Relaxed structures: P4/mmm CoPt(101) on Fm-3m Na2Te(111)

2 cells of CoPt(101) on 1 of Na2Te(111), with [11-1] along [10-1]; the film is strained by −3.3% and −4.4% in the plane and +4.2% along its normal. The learned potential PET-MAD placed the film on the substrate, for up to three pairs of terminations. DFT then relaxed up to 6 Å on each side of the interface, with the rest of the substrate held and the rest of the film rigid, and the same atoms of each slab alone.

The interface (12 Co, 10 Na, 12 Pt and 5 Te atoms), relaxed in r2SCAN+rVV10:
39
Lattice="5.1078 0 0 -2.5539 4.4234 0 0 0 44.8" pbc="T T F"
Na 2.556 1.477 6.891
Te 0.004 2.951 7.761
Na 0.007 0.006 8.861
Na -0.004 2.945 10.923
Te 0 0 11.972
Na 2.554 1.474 13.014
Na 0 0 15.1
Te 2.554 1.474 16.142
Na 0 2.949 17.185
Na 2.554 1.474 19.27
Te 0 2.949 20.313
Na 5.09 0.009 21.131
Na -0.129 3.009 23.484
Te 4.962 0.07 24.13
Na 2.396 1.55 24.322
Pt 3.837 0.719 26.642
Pt 0.038 2.912 26.709
Co 1.258 0.71 26.866
Co 2.555 2.961 26.864
Pt 2.607 1.43 28.946
Co 0.025 1.455 28.917
Co 1.295 3.644 28.916
Pt -1.25 3.656 28.996
Pt 1.257 2.21 31.136
Pt 5.084 0 31.155
Co 3.808 2.211 31.204
Co -0.025 4.422 31.205
Co 1.263 0.729 33.38
Pt 3.817 0.729 33.38
Pt -0.014 2.941 33.38
Co 2.54 2.941 33.38
Co -0.045 1.484 35.64
Pt 2.509 1.484 35.64
Pt -1.322 3.696 35.64
Co 1.232 3.696 35.64
Co 2.478 0.027 37.9
Pt 5.032 0.027 37.9
Pt 1.201 2.239 37.9
Co 3.755 2.239 37.9

The strained slab of P4/mmm CoPt(101) alone (12 Co and 12 Pt atoms), relaxed in r2SCAN+rVV10:
24
Lattice="5.1078 0 0 -2.5539 4.4234 0 0 0 25.6" pbc="T T F"
Pt 3.813 0.746 7.24
Pt -0.018 2.957 7.24
Co 1.232 0.761 7.361
Co 2.508 2.973 7.374
Co -0.053 1.503 9.435
Co 1.227 3.713 9.423
Pt 2.511 1.495 9.533
Pt -1.318 3.709 9.533
Co 2.453 0.056 11.747
Pt 5.009 0.053 11.696
Pt 1.179 2.267 11.696
Co 3.734 2.265 11.74
Co 1.176 0.793 13.93
Pt 3.73 0.793 13.93
Pt -0.101 3.005 13.93
Co 2.453 3.005 13.93
Co -0.132 1.548 16.19
Pt 2.422 1.548 16.19
Pt -1.409 3.76 16.19
Co 1.145 3.76 16.19
Co 2.391 0.091 18.45
Pt 4.945 0.091 18.45
Pt 1.114 2.303 18.45
Co 3.668 2.303 18.45
